Relaxed structures from a DFT study of an adlayer of HCOO on Pt(111)

They can include metastable forms and reference structures, such as a clean host or a free molecule. Learned potentials proposed many of the starting structures, and made any amorphous part.

A slab (CHO2Pt76), relaxed in rev-vdW-DF2 with the first 38 atoms held:
80
Lattice="12.1874 0 0 -6.0937 10.5546 0 0 0 25" pbc="T T F"
Pt 0 0 6
Pt 4.811 0.555 6
Pt 9.622 1.111 6
Pt 2.245 1.667 6
Pt 7.056 2.222 6
Pt -0.321 2.777 6
Pt 4.49 3.333 6
Pt 9.301 3.889 6
Pt 1.924 4.444 6
Pt 6.735 5 6
Pt -0.641 5.555 6
Pt 4.169 6.111 6
Pt -3.207 6.666 6
Pt 1.604 7.222 6
Pt 6.414 7.777 6
Pt -0.962 8.333 6
Pt 3.849 8.888 6
Pt -3.528 9.444 6
Pt 1.283 9.999 6
Pt 3.207 0.37 8.283
Pt 8.018 0.926 8.283
Pt 0.641 1.481 8.283
Pt 5.452 2.037 8.283
Pt 10.263 2.592 8.283
Pt 2.886 3.148 8.283
Pt 7.697 3.703 8.283
Pt 0.321 4.259 8.283
Pt 5.132 4.814 8.283
Pt -2.245 5.37 8.283
Pt 2.566 5.925 8.283
Pt 7.377 6.481 8.283
Pt 0 7.036 8.283
Pt 4.811 7.592 8.283
Pt -2.566 8.147 8.283
Pt 2.245 8.703 8.283
Pt -5.132 9.258 8.283
Pt -0.321 9.814 8.283
Pt 4.49 10.369 8.283
Pt 1.605 0.185 10.54
Pt 6.416 0.738 10.536
Pt 11.224 1.3 10.54
Pt 3.851 1.845 10.525
Pt 8.661 2.409 10.54
Pt 1.287 2.962 10.535
Pt -1.284 4.078 10.534
Pt 0.968 5.74 10.541
Pt -1.597 6.846 10.534
Pt -4.158 7.965 10.531
Pt 0.655 8.513 10.534
Pt 5.451 9.082 10.531
Pt -1.917 9.625 10.539
Pt 2.885 10.181 10.535
Pt 6.102 3.526 10.557
Pt 3.536 4.637 10.557
Pt 8.314 5.185 10.585
Pt 5.778 6.297 10.562
Pt 3.233 7.383 10.587
Pt 0.012 0.027 12.837
Pt 4.821 0.557 12.835
Pt 9.632 1.127 12.837
Pt 2.248 1.677 12.833
Pt 7.071 2.206 12.825
Pt -0.312 2.79 12.834
Pt 4.483 3.296 12.795
Pt 9.338 3.888 12.834
Pt 1.914 4.443 12.825
Pt -0.63 5.567 12.839
Pt -3.169 6.7 12.828
Pt 1.587 7.245 12.838
Pt 6.442 7.837 12.795
Pt -0.948 8.348 12.834
Pt 3.856 8.936 12.831
Pt -3.508 9.464 12.835
Pt 1.292 10.006 12.837
Pt 6.776 5.009 12.895
Pt 4.156 6.145 12.897
O 6.506 5.079 14.991
O 4.399 5.992 14.992
C 5.451 5.531 15.524
H 5.446 5.521 16.63

A slab (CHO2Pt76), relaxed in rev-vdW-DF2 with the first 38 atoms held:
80
Lattice="12.1874 0 0 -6.0937 10.5546 0 0 0 25" pbc="T T F"
Pt 0 0 6
Pt 4.811 0.555 6
Pt 9.622 1.111 6
Pt 2.245 1.667 6
Pt 7.056 2.222 6
Pt -0.321 2.777 6
Pt 4.49 3.333 6
Pt 9.301 3.889 6
Pt 1.924 4.444 6
Pt 6.735 5 6
Pt -0.641 5.555 6
Pt 4.169 6.111 6
Pt -3.207 6.666 6
Pt 1.604 7.222 6
Pt 6.414 7.777 6
Pt -0.962 8.333 6
Pt 3.849 8.888 6
Pt -3.528 9.444 6
Pt 1.283 9.999 6
Pt 3.207 0.37 8.283
Pt 8.018 0.926 8.283
Pt 0.641 1.481 8.283
Pt 5.452 2.037 8.283
Pt 10.263 2.592 8.283
Pt 2.886 3.148 8.283
Pt 7.697 3.703 8.283
Pt 0.321 4.259 8.283
Pt 5.132 4.814 8.283
Pt -2.245 5.37 8.283
Pt 2.566 5.925 8.283
Pt 7.377 6.481 8.283
Pt 0 7.036 8.283
Pt 4.811 7.592 8.283
Pt -2.566 8.147 8.283
Pt 2.245 8.703 8.283
Pt -5.132 9.258 8.283
Pt -0.321 9.814 8.283
Pt 4.49 10.369 8.283
Pt 6.42 0.733 10.537
Pt 11.231 1.294 10.535
Pt 3.85 1.845 10.54
Pt 8.662 2.409 10.534
Pt 1.283 2.952 10.535
Pt 6.1 3.51 10.535
Pt -1.282 4.069 10.541
Pt 3.527 4.62 10.54
Pt 0.964 5.736 10.535
Pt 5.771 6.282 10.531
Pt 3.211 7.401 10.539
Pt 0.65 8.513 10.525
Pt 5.449 9.072 10.532
Pt 2.891 10.182 10.538
Pt 1.621 0.156 10.585
Pt 8.352 5.208 10.585
Pt -1.61 6.845 10.56
Pt -4.166 7.957 10.559
Pt -1.93 9.624 10.559
Pt 12.16 0.011 12.831
Pt 4.834 0.573 12.823
Pt 9.622 1.108 12.834
Pt 2.247 1.699 12.835
Pt 7.065 2.219 12.835
Pt -0.315 2.775 12.838
Pt 4.492 3.333 12.836
Pt 9.31 3.855 12.835
Pt 1.931 4.444 12.836
Pt 6.713 4.977 12.83
Pt -0.614 5.539 12.826
Pt 4.161 6.107 12.835
Pt 1.617 7.216 12.835
Pt 6.373 7.768 12.795
Pt -0.908 8.338 12.795
Pt 3.842 8.89 12.836
Pt 1.297 9.999 12.835
Pt -3.209 6.634 12.896
Pt -3.54 9.471 12.894
O -3.204 6.916 14.992
O -3.468 9.197 14.99
C -3.333 8.057 15.522
H -3.324 8.059 16.629

A slab (C3H3O6Pt76), relaxed in rev-vdW-DF2 with the first 38 atoms held:
88
Lattice="12.1874 0 0 -6.0937 10.5546 0 0 0 25" pbc="T T F"
Pt 0 0 6
Pt 4.811 0.555 6
Pt 9.622 1.111 6
Pt 2.245 1.667 6
Pt 7.056 2.222 6
Pt -0.321 2.777 6
Pt 4.49 3.333 6
Pt 9.301 3.889 6
Pt 1.924 4.444 6
Pt 6.735 5 6
Pt -0.641 5.555 6
Pt 4.169 6.111 6
Pt -3.207 6.666 6
Pt 1.604 7.222 6
Pt 6.414 7.777 6
Pt -0.962 8.333 6
Pt 3.849 8.888 6
Pt -3.528 9.444 6
Pt 1.283 9.999 6
Pt 3.207 0.37 8.283
Pt 8.018 0.926 8.283
Pt 0.641 1.481 8.283
Pt 5.452 2.037 8.283
Pt 10.263 2.592 8.283
Pt 2.886 3.148 8.283
Pt 7.697 3.703 8.283
Pt 0.321 4.259 8.283
Pt 5.132 4.814 8.283
Pt -2.245 5.37 8.283
Pt 2.566 5.925 8.283
Pt 7.377 6.481 8.283
Pt 0 7.036 8.283
Pt 4.811 7.592 8.283
Pt -2.566 8.147 8.283
Pt 2.245 8.703 8.283
Pt -5.132 9.258 8.283
Pt -0.321 9.814 8.283
Pt 4.49 10.369 8.283
Pt 1.618 0.192 10.543
Pt 11.238 1.296 10.517
Pt 8.654 2.4 10.541
Pt -1.273 4.069 10.52
Pt 3.539 4.62 10.545
Pt 0.963 5.739 10.519
Pt 5.777 6.279 10.546
Pt -1.601 6.841 10.519
Pt 3.2 7.409 10.519
Pt -4.17 7.949 10.518
Pt 5.451 9.071 10.515
Pt -1.92 9.633 10.542
Pt 2.872 10.186 10.546
Pt 6.39 0.734 10.593
Pt 3.866 1.874 10.591
Pt 1.311 2.938 10.579
Pt 6.115 3.493 10.592
Pt 8.313 5.173 10.577
Pt 0.652 8.543 10.578
Pt 9.686 1.111 12.788
Pt -0.33 2.791 12.835
Pt 9.358 3.898 12.817
Pt 1.897 4.482 12.823
Pt -0.633 5.552 12.836
Pt 4.145 6.167 12.793
Pt -3.178 6.673 12.828
Pt 1.603 7.195 12.835
Pt 6.412 7.803 12.815
Pt -0.971 8.281 12.818
Pt 3.874 8.885 12.816
Pt -3.553 9.393 12.788
Pt 6.086 10.543 12.815
Pt 4.779 0.513 12.866
Pt 2.197 1.681 12.891
Pt 7.115 2.212 12.865
Pt 4.478 3.391 12.866
Pt 6.779 5.045 12.889
Pt 1.305 9.941 12.892
O 4.502 0.557 14.972
O 2.407 1.493 14.985
O 7.211 1.942 14.972
O 4.662 3.595 14.972
O 6.515 4.949 14.985
O 1.358 10.213 14.985
C 7.332 0.802 15.51
C 3.456 1.024 15.51
C 5.588 4.271 15.51
H 7.346 0.806 16.617
H 3.453 1.008 16.617
H 5.577 4.279 16.617

A slab (C3H3O6Pt76), relaxed in rev-vdW-DF2 with the first 38 atoms held:
88
Lattice="12.1874 0 0 -6.0937 10.5546 0 0 0 25" pbc="T T F"
Pt 0 0 6
Pt 4.811 0.555 6
Pt 9.622 1.111 6
Pt 2.245 1.667 6
Pt 7.056 2.222 6
Pt -0.321 2.777 6
Pt 4.49 3.333 6
Pt 9.301 3.889 6
Pt 1.924 4.444 6
Pt 6.735 5 6
Pt -0.641 5.555 6
Pt 4.169 6.111 6
Pt -3.207 6.666 6
Pt 1.604 7.222 6
Pt 6.414 7.777 6
Pt -0.962 8.333 6
Pt 3.849 8.888 6
Pt -3.528 9.444 6
Pt 1.283 9.999 6
Pt 3.207 0.37 8.283
Pt 8.018 0.926 8.283
Pt 0.641 1.481 8.283
Pt 5.452 2.037 8.283
Pt 10.263 2.592 8.283
Pt 2.886 3.148 8.283
Pt 7.697 3.703 8.283
Pt 0.321 4.259 8.283
Pt 5.132 4.814 8.283
Pt -2.245 5.37 8.283
Pt 2.566 5.925 8.283
Pt 7.377 6.481 8.283
Pt 0 7.036 8.283
Pt 4.811 7.592 8.283
Pt -2.566 8.147 8.283
Pt 2.245 8.703 8.283
Pt -5.132 9.258 8.283
Pt -0.321 9.814 8.283
Pt 4.49 10.369 8.283
Pt 11.231 1.291 10.546
Pt 6.105 3.516 10.511
Pt -1.277 4.074 10.517
Pt 3.532 4.638 10.518
Pt 8.338 5.169 10.516
Pt 0.959 5.737 10.527
Pt -1.599 6.85 10.521
Pt 3.204 7.407 10.52
Pt -4.167 7.963 10.543
Pt 0.638 8.519 10.521
Pt 2.886 10.194 10.542
Pt 1.592 0.185 10.626
Pt 6.379 0.73 10.572
Pt 3.85 1.847 10.552
Pt 8.681 2.376 10.564
Pt 1.314 2.938 10.565
Pt 5.786 6.322 10.565
Pt 5.467 9.076 10.578
Pt -1.955 9.634 10.597
Pt 7.059 2.253 12.818
Pt -0.321 2.847 12.792
Pt 4.518 3.395 12.786
Pt 9.31 3.912 12.823
Pt 1.93 4.498 12.823
Pt 6.754 4.978 12.819
Pt -0.628 5.56 12.836
Pt 4.148 6.112 12.827
Pt -3.171 6.618 12.787
Pt 1.6 7.226 12.833
Pt -0.927 8.297 12.82
Pt 3.81 8.858 12.793
Pt 1.283 9.976 12.822
Pt 12.162 0.038 12.872
Pt 4.851 0.576 12.896
Pt 9.584 1.138 12.885
Pt 2.255 1.74 12.89
Pt 6.397 7.728 12.882
Pt -3.498 9.384 12.878
O 11.915 0.149 14.979
O 4.611 0.701 14.988
O 9.799 1.03 14.992
O 2.517 1.648 14.981
O 6.619 7.829 14.982
O -3.711 9.175 14.98
C 10.86 0.592 15.52
C 3.56 1.169 15.514
C -4.64 8.502 15.513
H 10.867 0.596 16.627
H 3.556 1.166 16.621
H -4.636 8.494 16.62

A slab (C3H3O6Pt76), relaxed in rev-vdW-DF2 with the first 38 atoms held:
88
Lattice="12.1874 0 0 -6.0937 10.5546 0 0 0 25" pbc="T T F"
Pt 0 0 6
Pt 4.811 0.555 6
Pt 9.622 1.111 6
Pt 2.245 1.667 6
Pt 7.056 2.222 6
Pt -0.321 2.777 6
Pt 4.49 3.333 6
Pt 9.301 3.889 6
Pt 1.924 4.444 6
Pt 6.735 5 6
Pt -0.641 5.555 6
Pt 4.169 6.111 6
Pt -3.207 6.666 6
Pt 1.604 7.222 6
Pt 6.414 7.777 6
Pt -0.962 8.333 6
Pt 3.849 8.888 6
Pt -3.528 9.444 6
Pt 1.283 9.999 6
Pt 3.207 0.37 8.283
Pt 8.018 0.926 8.283
Pt 0.641 1.481 8.283
Pt 5.452 2.037 8.283
Pt 10.263 2.592 8.283
Pt 2.886 3.148 8.283
Pt 7.697 3.703 8.283
Pt 0.321 4.259 8.283
Pt 5.132 4.814 8.283
Pt -2.245 5.37 8.283
Pt 2.566 5.925 8.283
Pt 7.377 6.481 8.283
Pt 0 7.036 8.283
Pt 4.811 7.592 8.283
Pt -2.566 8.147 8.283
Pt 2.245 8.703 8.283
Pt -5.132 9.258 8.283
Pt -0.321 9.814 8.283
Pt 4.49 10.369 8.283
Pt 11.23 1.298 10.52
Pt 8.669 2.399 10.518
Pt 6.099 3.52 10.545
Pt -1.266 4.071 10.522
Pt 3.54 4.626 10.541
Pt 0.97 5.737 10.523
Pt -1.593 6.843 10.514
Pt 3.204 7.415 10.517
Pt -4.163 7.959 10.542
Pt 0.641 8.521 10.526
Pt 5.462 9.063 10.543
Pt 2.883 10.192 10.523
Pt 1.625 0.185 10.575
Pt 6.377 0.726 10.568
Pt 3.866 1.873 10.596
Pt 1.311 2.932 10.579
Pt 8.322 5.166 10.559
Pt 5.795 6.308 10.584
Pt -1.945 9.631 10.593
Pt 12.153 0.04 12.791
Pt 9.638 1.113 12.837
Pt 7.127 2.202 12.787
Pt -0.325 2.796 12.836
Pt 9.359 3.868 12.823
Pt 1.91 4.497 12.82
Pt -0.615 5.547 12.836
Pt 4.126 6.165 12.79
Pt -3.132 6.633 12.785
Pt 1.608 7.237 12.836
Pt -0.912 8.295 12.817
Pt 3.829 8.915 12.82
Pt 1.319 9.987 12.833
Pt 4.872 0.553 12.895
Pt 2.227 1.705 12.892
Pt 4.514 3.4 12.861
Pt 6.812 4.996 12.875
Pt 6.385 7.789 12.866
Pt -3.512 9.396 12.867
O 4.59 0.638 14.976
O 2.485 1.565 14.974
O 4.702 3.611 14.977
O 6.612 4.877 14.978
O 6.541 7.92 14.971
O -3.729 9.175 14.98
C 3.535 1.098 15.502
C 5.653 4.252 15.512
C -4.686 8.54 15.51
H 3.531 1.09 16.608
H 5.642 4.271 16.619
H -4.683 8.523 16.617

A slab (C3H3O6Pt76), relaxed in rev-vdW-DF2 with the first 38 atoms held:
88
Lattice="12.1874 0 0 -6.0937 10.5546 0 0 0 25" pbc="T T F"
Pt 0 0 6
Pt 4.811 0.555 6
Pt 9.622 1.111 6
Pt 2.245 1.667 6
Pt 7.056 2.222 6
Pt -0.321 2.777 6
Pt 4.49 3.333 6
Pt 9.301 3.889 6
Pt 1.924 4.444 6
Pt 6.735 5 6
Pt -0.641 5.555 6
Pt 4.169 6.111 6
Pt -3.207 6.666 6
Pt 1.604 7.222 6
Pt 6.414 7.777 6
Pt -0.962 8.333 6
Pt 3.849 8.888 6
Pt -3.528 9.444 6
Pt 1.283 9.999 6
Pt 3.207 0.37 8.283
Pt 8.018 0.926 8.283
Pt 0.641 1.481 8.283
Pt 5.452 2.037 8.283
Pt 10.263 2.592 8.283
Pt 2.886 3.148 8.283
Pt 7.697 3.703 8.283
Pt 0.321 4.259 8.283
Pt 5.132 4.814 8.283
Pt -2.245 5.37 8.283
Pt 2.566 5.925 8.283
Pt 7.377 6.481 8.283
Pt 0 7.036 8.283
Pt 4.811 7.592 8.283
Pt -2.566 8.147 8.283
Pt 2.245 8.703 8.283
Pt -5.132 9.258 8.283
Pt -0.321 9.814 8.283
Pt 4.49 10.369 8.283
Pt 1.609 0.188 10.544
Pt 6.42 0.744 10.524
Pt 11.24 1.299 10.543
Pt 6.108 3.507 10.519
Pt 3.532 4.628 10.544
Pt 8.362 5.172 10.54
Pt -1.585 6.834 10.545
Pt 3.213 7.391 10.544
Pt -4.171 7.951 10.507
Pt 0.642 8.52 10.52
Pt 5.453 9.06 10.517
Pt -1.924 9.621 10.527
Pt 2.887 10.184 10.518
Pt 3.825 1.837 10.57
Pt 8.686 2.433 10.58
Pt 1.307 2.979 10.588
Pt -1.252 4.047 10.6
Pt 0.947 5.726 10.596
Pt 5.754 6.281 10.566
Pt 4.857 0.534 12.829
Pt 9.619 1.066 12.821
Pt 7.062 2.194 12.836
Pt 4.56 3.309 12.79
Pt 6.762 4.989 12.812
Pt -3.217 6.697 12.789
Pt 1.613 7.29 12.8
Pt 6.45 7.78 12.824
Pt -0.947 8.365 12.825
Pt 3.859 8.902 12.815
Pt -3.501 9.41 12.816
Pt 1.297 10.007 12.833
Pt 6.094 10.486 12.79
Pt 2.308 1.617 12.886
Pt -0.303 2.716 12.868
Pt 9.288 3.863 12.896
Pt 1.971 4.47 12.866
Pt -0.634 5.601 12.889
Pt 4.222 6.132 12.882
O 2.029 1.629 14.983
O -0.078 2.538 14.973
O 9.469 4.098 14.988
O 2.17 4.634 14.974
O -0.885 5.483 14.98
O 3.999 6.017 14.994
C 0.973 2.08 15.509
C -1.8 4.791 15.513
C 3.079 5.329 15.518
H 0.961 2.062 16.616
H -1.804 4.801 16.62
H 3.063 5.335 16.625

A slab (C5H5O10Pt76), relaxed in rev-vdW-DF2 with the first 38 atoms held:
96
Lattice="12.1874 0 0 -6.0937 10.5546 0 0 0 25" pbc="T T F"
Pt 0 0 6
Pt 4.811 0.555 6
Pt 9.622 1.111 6
Pt 2.245 1.667 6
Pt 7.056 2.222 6
Pt -0.321 2.777 6
Pt 4.49 3.333 6
Pt 9.301 3.889 6
Pt 1.924 4.444 6
Pt 6.735 5 6
Pt -0.641 5.555 6
Pt 4.169 6.111 6
Pt -3.207 6.666 6
Pt 1.604 7.222 6
Pt 6.414 7.777 6
Pt -0.962 8.333 6
Pt 3.849 8.888 6
Pt -3.528 9.444 6
Pt 1.283 9.999 6
Pt 3.207 0.37 8.283
Pt 8.018 0.926 8.283
Pt 0.641 1.481 8.283
Pt 5.452 2.037 8.283
Pt 10.263 2.592 8.283
Pt 2.886 3.148 8.283
Pt 7.697 3.703 8.283
Pt 0.321 4.259 8.283
Pt 5.132 4.814 8.283
Pt -2.245 5.37 8.283
Pt 2.566 5.925 8.283
Pt 7.377 6.481 8.283
Pt 0 7.036 8.283
Pt 4.811 7.592 8.283
Pt -2.566 8.147 8.283
Pt 2.245 8.703 8.283
Pt -5.132 9.258 8.283
Pt -0.321 9.814 8.283
Pt 4.49 10.369 8.283
Pt 6.38 0.728 10.547
Pt 11.24 1.296 10.539
Pt 8.689 2.37 10.542
Pt 6.106 3.521 10.53
Pt -1.274 4.077 10.501
Pt 8.311 5.166 10.542
Pt 0.966 5.732 10.505
Pt -1.602 6.847 10.504
Pt 3.214 7.413 10.522
Pt -4.17 7.964 10.527
Pt 0.634 8.526 10.503
Pt 1.596 0.186 10.609
Pt 3.868 1.882 10.577
Pt 1.326 2.939 10.555
Pt 3.557 4.654 10.575
Pt 5.784 6.313 10.606
Pt 5.459 9.077 10.598
Pt -1.956 9.643 10.575
Pt 2.908 10.175 10.572
Pt 7.097 2.207 12.773
Pt -0.304 2.859 12.787
Pt 9.361 3.904 12.807
Pt 1.893 4.497 12.81
Pt -0.628 5.57 12.828
Pt -3.136 6.634 12.777
Pt 1.549 7.234 12.78
Pt -0.935 8.305 12.807
Pt 1.263 9.989 12.808
Pt 0.009 0.073 12.868
Pt 4.848 0.554 12.88
Pt 9.618 1.158 12.877
Pt 2.261 1.739 12.883
Pt 4.532 3.387 12.858
Pt 6.828 4.976 12.87
Pt 4.119 6.147 12.861
Pt 6.447 7.767 12.854
Pt 3.798 8.903 12.86
Pt -3.486 9.399 12.863
O 11.957 0.208 14.972
O 4.598 0.627 14.97
O 9.852 1.121 14.983
O 2.511 1.594 14.967
O 4.765 3.527 14.966
O 6.654 4.824 14.972
O 4.016 6.372 14.975
O 6.653 7.856 14.957
O 3.75 8.646 14.979
O -3.66 9.168 14.974
C 10.907 0.667 15.51
C 3.552 1.107 15.496
C 5.705 4.18 15.502
C 3.877 7.508 15.512
C -4.598 8.508 15.502
H 10.917 0.68 16.617
H 3.546 1.099 16.602
H 5.7 4.183 16.61
H 3.853 7.502 16.619
H -4.595 8.488 16.609

A slab (C5H5O10Pt76), relaxed in rev-vdW-DF2 with the first 38 atoms held:
96
Lattice="12.1874 0 0 -6.0937 10.5546 0 0 0 25" pbc="T T F"
Pt 0 0 6
Pt 4.811 0.555 6
Pt 9.622 1.111 6
Pt 2.245 1.667 6
Pt 7.056 2.222 6
Pt -0.321 2.777 6
Pt 4.49 3.333 6
Pt 9.301 3.889 6
Pt 1.924 4.444 6
Pt 6.735 5 6
Pt -0.641 5.555 6
Pt 4.169 6.111 6
Pt -3.207 6.666 6
Pt 1.604 7.222 6
Pt 6.414 7.777 6
Pt -0.962 8.333 6
Pt 3.849 8.888 6
Pt -3.528 9.444 6
Pt 1.283 9.999 6
Pt 3.207 0.37 8.283
Pt 8.018 0.926 8.283
Pt 0.641 1.481 8.283
Pt 5.452 2.037 8.283
Pt 10.263 2.592 8.283
Pt 2.886 3.148 8.283
Pt 7.697 3.703 8.283
Pt 0.321 4.259 8.283
Pt 5.132 4.814 8.283
Pt -2.245 5.37 8.283
Pt 2.566 5.925 8.283
Pt 7.377 6.481 8.283
Pt 0 7.036 8.283
Pt 4.811 7.592 8.283
Pt -2.566 8.147 8.283
Pt 2.245 8.703 8.283
Pt -5.132 9.258 8.283
Pt -0.321 9.814 8.283
Pt 4.49 10.369 8.283
Pt 3.853 1.854 10.534
Pt 6.11 3.519 10.502
Pt -1.266 4.059 10.532
Pt 8.345 5.168 10.501
Pt 0.968 5.727 10.524
Pt -1.602 6.858 10.496
Pt 3.213 7.415 10.534
Pt -4.171 7.964 10.525
Pt 0.634 8.53 10.5
Pt 1.59 0.183 10.617
Pt 6.388 0.738 10.554
Pt 11.25 1.316 10.579
Pt 8.687 2.364 10.559
Pt 1.318 2.943 10.576
Pt 3.518 4.659 10.585
Pt 5.776 6.311 10.576
Pt 5.461 9.077 10.599
Pt -1.955 9.642 10.581
Pt 2.918 10.174 10.572
Pt 7.074 2.247 12.821
Pt 4.562 3.355 12.776
Pt 9.299 3.92 12.813
Pt 6.786 4.965 12.813
Pt -0.661 5.609 12.78
Pt -3.169 6.625 12.781
Pt 1.557 7.252 12.768
Pt -0.934 8.32 12.812
Pt 1.269 10.004 12.808
Pt 0 0.032 12.872
Pt 4.866 0.568 12.881
Pt 9.589 1.155 12.886
Pt 2.303 1.694 12.864
Pt -0.318 2.861 12.859
Pt 1.946 4.504 12.869
Pt 4.199 6.101 12.873
Pt 6.465 7.739 12.86
Pt 3.801 8.869 12.866
Pt -3.478 9.389 12.871
O 11.928 0.13 14.962
O 4.661 0.691 14.988
O 9.817 1.032 14.976
O 2.56 1.612 14.968
O -0.148 3.087 14.976
O 1.689 4.459 14.97
O 4.12 6.292 14.965
O 6.699 7.812 14.976
O 3.755 8.557 14.98
O -3.657 9.185 14.985
C 10.873 0.58 15.5
C 3.607 1.151 15.51
C 0.767 3.78 15.506
C 3.931 7.419 15.505
C -4.573 8.496 15.515
H 10.877 0.577 16.606
H 3.6 1.157 16.617
H 0.753 3.807 16.612
H 3.909 7.403 16.612
H -4.568 8.482 16.622

A slab (C5H5O10Pt76), relaxed in rev-vdW-DF2 with the first 38 atoms held:
96
Lattice="12.1874 0 0 -6.0937 10.5546 0 0 0 25" pbc="T T F"
Pt 0 0 6
Pt 4.811 0.555 6
Pt 9.622 1.111 6
Pt 2.245 1.667 6
Pt 7.056 2.222 6
Pt -0.321 2.777 6
Pt 4.49 3.333 6
Pt 9.301 3.889 6
Pt 1.924 4.444 6
Pt 6.735 5 6
Pt -0.641 5.555 6
Pt 4.169 6.111 6
Pt -3.207 6.666 6
Pt 1.604 7.222 6
Pt 6.414 7.777 6
Pt -0.962 8.333 6
Pt 3.849 8.888 6
Pt -3.528 9.444 6
Pt 1.283 9.999 6
Pt 3.207 0.37 8.283
Pt 8.018 0.926 8.283
Pt 0.641 1.481 8.283
Pt 5.452 2.037 8.283
Pt 10.263 2.592 8.283
Pt 2.886 3.148 8.283
Pt 7.697 3.703 8.283
Pt 0.321 4.259 8.283
Pt 5.132 4.814 8.283
Pt -2.245 5.37 8.283
Pt 2.566 5.925 8.283
Pt 7.377 6.481 8.283
Pt 0 7.036 8.283
Pt 4.811 7.592 8.283
Pt -2.566 8.147 8.283
Pt 2.245 8.703 8.283
Pt -5.132 9.258 8.283
Pt -0.321 9.814 8.283
Pt 4.49 10.369 8.283
Pt 8.659 2.398 10.533
Pt -1.256 4.057 10.53
Pt 8.349 5.185 10.496
Pt 0.978 5.729 10.534
Pt 5.756 6.28 10.524
Pt -1.6 6.855 10.504
Pt -4.162 7.955 10.497
Pt 0.648 8.515 10.508
Pt 5.453 9.077 10.543
Pt -1.913 9.65 10.527
Pt 1.583 0.187 10.573
Pt 6.398 0.751 10.589
Pt 11.222 1.306 10.634
Pt 3.858 1.873 10.58
Pt 1.302 2.932 10.588
Pt 6.101 3.501 10.571
Pt 3.507 4.629 10.574
Pt 3.233 7.412 10.605
Pt 2.902 10.184 10.564
Pt 9.31 3.947 12.777
Pt 6.801 5.038 12.777
Pt -0.667 5.608 12.786
Pt -3.184 6.666 12.826
Pt 1.56 7.246 12.821
Pt 6.472 7.752 12.769
Pt -0.961 8.313 12.815
Pt -3.505 9.373 12.779
Pt 1.27 9.961 12.798
Pt 4.824 0.506 12.881
Pt 9.6 1.14 12.876
Pt 2.259 1.632 12.867
Pt 7.067 2.25 12.875
Pt -0.345 2.811 12.884
Pt 4.519 3.366 12.86
Pt 1.894 4.492 12.863
Pt 4.197 6.14 12.881
Pt 3.836 8.877 12.889
Pt -6.067 10.508 12.885
O 4.574 0.533 14.981
O 9.36 1.254 14.988
O 2.478 1.468 14.967
O 7.269 2.191 14.982
O -0.197 3.005 14.977
O 4.55 3.622 14.966
O 1.641 4.38 14.98
O 4.321 5.905 14.979
O 4.074 8.983 14.983
O 5.953 10.304 14.98
C 3.524 1.002 15.506
C 8.315 1.728 15.52
C 0.725 3.687 15.51
C 4.436 4.761 15.505
C 5.016 9.641 15.511
H 3.515 0.996 16.613
H 8.314 1.738 16.627
H 0.72 3.684 16.618
H 4.449 4.758 16.612
H 5.025 9.629 16.619

A slab (C5H5O10Pt76), relaxed in rev-vdW-DF2 with the first 38 atoms held:
96
Lattice="12.1874 0 0 -6.0937 10.5546 0 0 0 25" pbc="T T F"
Pt 0 0 6
Pt 4.811 0.555 6
Pt 9.622 1.111 6
Pt 2.245 1.667 6
Pt 7.056 2.222 6
Pt -0.321 2.777 6
Pt 4.49 3.333 6
Pt 9.301 3.889 6
Pt 1.924 4.444 6
Pt 6.735 5 6
Pt -0.641 5.555 6
Pt 4.169 6.111 6
Pt -3.207 6.666 6
Pt 1.604 7.222 6
Pt 6.414 7.777 6
Pt -0.962 8.333 6
Pt 3.849 8.888 6
Pt -3.528 9.444 6
Pt 1.283 9.999 6
Pt 3.207 0.37 8.283
Pt 8.018 0.926 8.283
Pt 0.641 1.481 8.283
Pt 5.452 2.037 8.283
Pt 10.263 2.592 8.283
Pt 2.886 3.148 8.283
Pt 7.697 3.703 8.283
Pt 0.321 4.259 8.283
Pt 5.132 4.814 8.283
Pt -2.245 5.37 8.283
Pt 2.566 5.925 8.283
Pt 7.377 6.481 8.283
Pt 0 7.036 8.283
Pt 4.811 7.592 8.283
Pt -2.566 8.147 8.283
Pt 2.245 8.703 8.283
Pt -5.132 9.258 8.283
Pt -0.321 9.814 8.283
Pt 4.49 10.369 8.283
Pt 1.61 0.197 10.534
Pt 6.429 0.767 10.532
Pt 11.228 1.305 10.526
Pt -1.578 6.833 10.518
Pt 3.207 7.389 10.529
Pt -4.184 7.959 10.515
Pt 0.644 8.526 10.507
Pt 5.463 9.044 10.546
Pt -1.92 9.62 10.5
Pt 2.891 10.189 10.51
Pt 3.838 1.856 10.579
Pt 8.652 2.434 10.623
Pt 1.302 2.979 10.583
Pt 6.111 3.542 10.584
Pt -1.264 4.047 10.583
Pt 3.547 4.606 10.575
Pt 8.346 5.176 10.553
Pt 0.952 5.723 10.578
Pt 5.751 6.289 10.575
Pt -3.166 6.719 12.743
Pt 4.833 0.492 12.786
Pt 9.632 1.062 12.825
Pt 1.594 7.291 12.789
Pt -0.943 8.357 12.815
Pt 3.829 8.919 12.808
Pt -3.491 9.435 12.793
Pt 1.292 9.985 12.819
Pt 6.075 10.53 12.78
Pt 2.265 1.61 12.875
Pt 7.082 2.174 12.898
Pt -0.313 2.73 12.865
Pt 4.519 3.293 12.866
Pt 9.317 3.875 12.891
Pt 1.924 4.475 12.862
Pt 6.765 5.04 12.859
Pt -0.635 5.603 12.878
Pt 4.148 6.159 12.856
Pt 6.436 7.829 12.869
O 2.014 1.619 14.977
O 6.824 2.203 14.99
O -0.086 2.542 14.979
O 4.732 3.146 14.973
O 9.505 4.083 14.977
O 2.09 4.656 14.965
O 6.786 5.327 14.966
O -0.875 5.501 14.98
O 3.889 6.075 14.974
O 6.538 7.608 14.977
C 0.963 2.076 15.509
C 5.776 2.677 15.514
C -1.774 4.783 15.508
C 2.988 5.365 15.503
C 6.654 6.465 15.502
H 0.957 2.056 16.617
H 5.768 2.67 16.621
H -1.771 4.775 16.616
H 2.973 5.373 16.611
H 6.653 6.462 16.61
